Relaxed surfaces of Ta3In (P4/nmm)

Miller indices refer to the conventional cell with roughly a = 3.3 Å, c = 13.9 Å. A slab's termination, or an adsorbate's site, needn't be the most stable one. Unless it was free, the lattice is the bulk crystal's, which may come from another functional.

A (001) slab (2 In and 6 Ta atoms), relaxed in r2SCAN+rVV10:
8
Lattice="3.3691 0 0 0 3.3691 0 0 0 26.2381" pbc="T T F"
In 2.527 2.527 7.482
Ta 0.842 0.842 9.194
Ta 2.527 2.527 10.696
Ta 0.842 0.842 12.275
Ta 2.527 2.527 13.963
Ta 0.842 0.842 15.542
Ta 2.527 2.527 17.044
In 0.842 0.842 18.757

A (103) slab (8 In and 24 Ta atoms), relaxed in r2SCAN+rVV10 with the first 12 atoms held:
32
Lattice="3.3691 0 0 0 16.8009 0 0 0 27.2503" pbc="T T F"
Ta 2.527 11.146 11.727
Ta 0.842 8.865 12.117
Ta 2.527 6.495 12.442
Ta 0.842 4.214 12.832
Ta 2.527 2.043 13.307
In 0.842 16.406 13.579
In 2.527 13.729 13.672
Ta 0.842 11.29 13.944
Ta 2.527 9.119 14.418
Ta 0.842 6.838 14.809
Ta 2.527 4.469 15.133
Ta 0.842 2.187 15.524
Ta 0.842 8.289 7.772
Ta 2.527 6.178 7.865
In 0.842 3.776 8.19
Ta 0.842 10.8 9.612
Ta 2.527 8.52 9.862
Ta 0.842 6.238 10.146
Ta 2.527 3.966 10.647
In 2.527 15.674 10.651
In 0.842 1.486 10.792
Ta 0.842 13.265 11.208
Ta 2.527 0.068 16.042
In 2.527 11.847 16.459
Ta 0.842 9.367 16.604
In 0.842 14.461 16.599
Ta 2.527 7.095 17.105
Ta 0.842 4.814 17.388
Ta 2.527 2.534 17.638
In 2.527 9.558 19.061
Ta 0.842 7.155 19.385
Ta 2.527 5.044 19.479
